Relaxed crystal structures

BaAu2Sb2 (P21/m), relaxed in r2SCAN+rVV10:
{"group": "P2_1/m", "cell": {"a": 4.939, "b": 4.823, "c": 11.026, "beta": 91.2}, "sites": [["Ba", "2e", 0.2395, 0.25, 0.2443], ["Au", "2e", 0.2461, 0.25, 0.6309], ["Au", "2e", 0.8108, 0.25, 0.0023], ["Sb", "2e", 0.3034, 0.25, 0.8761], ["Sb", "2e", 0.7455, 0.25, 0.5008]]}

BaAuTl3 (I4mm), relaxed in r2SCAN+rVV10:
{"group": "I4mm", "cell": {"a": 4.887, "c": 12.345}, "sites": [["Ba", "2a", 0, 0, 0], ["Au", "2a", 0, 0, 0.6124], ["Tl", "2a", 0, 0, 0.3889], ["Tl", "4b", 0, 0.5, 0.2371]]}

BaAu5 (P6/mmm), relaxed in PBEsol:
{"group": "P6/mmm", "cell": {"a": 5.716, "c": 4.534}, "sites": [["Ba", "1a", 0, 0, 0], ["Au", "2c", "1/3", "2/3", 0], ["Au", "3g", 0.5, 0, 0.5]]}

BaCdSb2 (I4/mmm), relaxed in r2SCAN+rVV10:
{"group": "I4/mmm", "cell": {"a": 4.563, "c": 24.447}, "sites": [["Ba", "4e", 0, 0, 0.1122], ["Cd", "4d", 0, 0.5, 0.25], ["Sb", "4c", 0, 0.5, 0], ["Sb", "4e", 0, 0, 0.3252]]}

Li5BaAu (P4/mmm), relaxed in r2SCAN+rVV10:
{"group": "P4/mmm", "cell": {"a": 4.054, "c": 9.994}, "sites": [["Ba", "1b", 0, 0, 0.5], ["Au", "1a", 0, 0, 0], ["Li", "1c", 0.5, 0.5, 0], ["Li", "4i", 0, 0.5, 0.1844]]}

Li3Au (Fm-3m), relaxed in r2SCAN+rVV10:
{"group": "Fm-3m", "cell": {"a": 6.228}, "sites": [["Au", "4a", 0, 0, 0], ["Li", "4b", 0.5, 0.5, 0.5], ["Li", "8c", 0.25, 0.25, 0.25]]}

Li8BaAu (P-3m1), relaxed in r2SCAN+rVV10:
{"group": "P-3m1", "cell": {"a": 4.5, "c": 13.404}, "sites": [["Au", "1a", 0, 0, 0], ["Ba", "1b", 0, 0, 0.5], ["Li", "2d", "1/3", "2/3", 0.0612], ["Li", "2d", "1/3", "2/3", 0.8647], ["Li", "2c", 0, 0, 0.1996], ["Li", "2d", "1/3", "2/3", 0.2958]]}

Li8BaAu (Pmmm), relaxed in r2SCAN+rVV10:
{"group": "Pmmm", "cell": {"a": 5.996, "b": 8.982, "c": 4.286}, "sites": [["Ba", "1a", 0, 0, 0], ["Au", "1f", 0.5, 0.5, 0], ["Li", "1d", 0.5, 0, 0.5], ["Li", "1e", 0, 0.5, 0], ["Li", "2o", 0.5, 0.2148, 0], ["Li", "4z", 0.2679, 0.349, 0.5]]}

Li8BaAu (Amm2), relaxed in r2SCAN+rVV10:
{"group": "Amm2", "cell": {"a": 4.25, "b": 4.263, "c": 26.448}, "sites": [["Ba", "2a", 0, 0, 0], ["Au", "2b", 0.5, 0, 0.5572], ["Li", "2a", 0, 0, 0.6173], ["Li", "2b", 0.5, 0, 0.1172], ["Li", "2b", 0.5, 0, 0.7023], ["Li", "2a", 0, 0, 0.2039], ["Li", "2a", 0, 0, 0.7889], ["Li", "2b", 0.5, 0, 0.289], ["Li", "2a", 0, 0, 0.3745], ["Li", "2b", 0.5, 0, 0.8753]]}

Li6Ba2Au (P4mm), relaxed in r2SCAN+rVV10:
{"group": "P4mm", "cell": {"a": 4.284, "c": 14.246}, "sites": [["Ba", "1a", 0, 0, 0], ["Au", "1b", 0.5, 0.5, 0.0984], ["Li", "2c", 0.5, 0, 0.213], ["Li", "1a", 0, 0, 0.374], ["Li", "1b", 0.5, 0.5, 0.3664], ["Li", "2c", 0.5, 0, 0.528], ["Ba", "1b", 0.5, 0.5, 0.7509]]}

Li7Ba2Au (Amm2), relaxed in PBEsol:
{"group": "Amm2", "cell": {"a": 3.975, "b": 4.272, "c": 30.901}, "sites": [["Ba", "2a", 0, 0, 0], ["Ba", "2b", 0.5, 0, 0.3869], ["Au", "2b", 0.5, 0, 0.0857], ["Li", "2a", 0, 0, 0.5819], ["Li", "2a", 0, 0, 0.1429], ["Li", "2b", 0.5, 0, 0.6407], ["Li", "2a", 0, 0, 0.7163], ["Li", "2b", 0.5, 0, 0.2146], ["Li", "2a", 0, 0, 0.2877], ["Li", "2b", 0.5, 0, 0.79]]}

Li6Ba2Au (Cmcm), relaxed in r2SCAN+rVV10:
{"group": "Cmcm", "cell": {"a": 4.412, "b": 51.715, "c": 4.408}, "sites": [["Ba", "4c", 0, 0.6586, 0.25], ["Ba", "4c", 0, 0.7798, 0.25], ["Au", "4c", 0, 0.8656, 0.25], ["Li", "4c", 0, 0.0211, 0.25], ["Li", "4c", 0, 0.479, 0.25], ["Li", "4c", 0, 0.9361, 0.25], ["Li", "4c", 0, 0.5615, 0.25], ["Li", "4c", 0, 0.1033, 0.25], ["Li", "4c", 0, 0.3966, 0.25]]}

Li6Ba2Au (P-3m1), relaxed in r2SCAN+rVV10:
{"group": "P-3m1", "cell": {"a": 4.665, "c": 27.513}, "sites": [["Ba", "2d", "1/3", "2/3", 0.9353], ["Ba", "2c", 0, 0, 0.2024], ["Au", "2d", "1/3", "2/3", 0.2784], ["Li", "2d", "1/3", "2/3", 0.7057], ["Li", "2c", 0, 0, 0.3274], ["Li", "2d", "1/3", "2/3", 0.3704], ["Li", "2d", "1/3", "2/3", 0.5938], ["Li", "2c", 0, 0, 0.4432], ["Li", "2d", "1/3", "2/3", 0.4815]]}

Li7Ba3Au2 (P-3m1), relaxed in r2SCAN:
{"group": "P-3m1", "cell": {"a": 4.621, "c": 19.298}, "sites": [["Ba", "1b", 0, 0, 0.5], ["Ba", "2d", "1/3", "2/3", 0.7048], ["Au", "2d", "1/3", "2/3", 0.1851], ["Li", "1a", 0, 0, 0], ["Li", "2d", "1/3", "2/3", 0.0514], ["Li", "2d", "1/3", "2/3", 0.8863], ["Li", "2c", 0, 0, 0.16]]}

Li2BaAu (P-3m1), relaxed in r2SCAN:
{"group": "P-3m1", "cell": {"a": 4.519, "c": 18.918}, "sites": [["Ba", "1b", 0, 0, 0.5], ["Ba", "2d", "1/3", "2/3", 0.7097], ["Au", "2d", "1/3", "2/3", 0.1807], ["Au", "1a", 0, 0, 0], ["Li", "2d", "1/3", "2/3", 0.042], ["Li", "2d", "1/3", "2/3", 0.8991], ["Li", "2c", 0, 0, 0.1439]]}

Li7Ba2Au (R3m), relaxed in r2SCAN:
{"group": "R3m", "cell": {"a": 4.726, "c": 44.988}, "sites": [["Ba", "3a", 0, 0, 0], ["Ba", "3a", 0, 0, 0.243], ["Au", "3a", 0, 0, 0.7126], ["Li", "3a", 0, 0, 0.3891], ["Li", "3a", 0, 0, 0.0769], ["Li", "3a", 0, 0, 0.7694], ["Li", "3a", 0, 0, 0.4559], ["Li", "3a", 0, 0, 0.1476], ["Li", "3a", 0, 0, 0.8369], ["Li", "3a", 0, 0, 0.5203]]}

Li7Ba2Au (R3m), relaxed in r2SCAN+rVV10:
{"group": "R3m", "cell": {"a": 4.696, "c": 44.763}, "sites": [["Ba", "3a", 0, 0, 0], ["Ba", "3a", 0, 0, 0.2443], ["Au", "3a", 0, 0, 0.7127], ["Li", "3a", 0, 0, 0.3893], ["Li", "3a", 0, 0, 0.0771], ["Li", "3a", 0, 0, 0.7697], ["Li", "3a", 0, 0, 0.4565], ["Li", "3a", 0, 0, 0.1481], ["Li", "3a", 0, 0, 0.8375], ["Li", "3a", 0, 0, 0.5214]]}

Li7Ba2Au (I4/mmm), relaxed in r2SCAN+rVV10:
{"group": "I4/mmm", "cell": {"a": 4.335, "c": 58.903}, "sites": [["Ba", "4e", 0, 0, 0.1633], ["Ba", "4e", 0, 0, 0.2785], ["Au", "4e", 0, 0, 0.3598], ["Li", "2a", 0, 0, 0], ["Li", "2b", 0, 0, 0.5], ["Li", "8g", 0, 0.5, 0.0379], ["Li", "4e", 0, 0, 0.0747], ["Li", "4e", 0, 0, 0.4237], ["Li", "8g", 0, 0.5, 0.1128]]}

Li7Ba2Au (R-3m), relaxed in r2SCAN+rVV10:
{"group": "R-3m", "cell": {"a": 4.672, "c": 89.17}, "sites": [["Ba", "6c", 0, 0, 0.687], ["Ba", "6c", 0, 0, 0.0635], ["Au", "6c", 0, 0, 0.4201], ["Li", "6c", 0, 0, 0.7587], ["Li", "6c", 0, 0, 0.1021], ["Li", "6c", 0, 0, 0.4485], ["Li", "6c", 0, 0, 0.7932], ["Li", "6c", 0, 0, 0.1376], ["Li", "6c", 0, 0, 0.4828], ["Li", "6c", 0, 0, 0.8278]]}
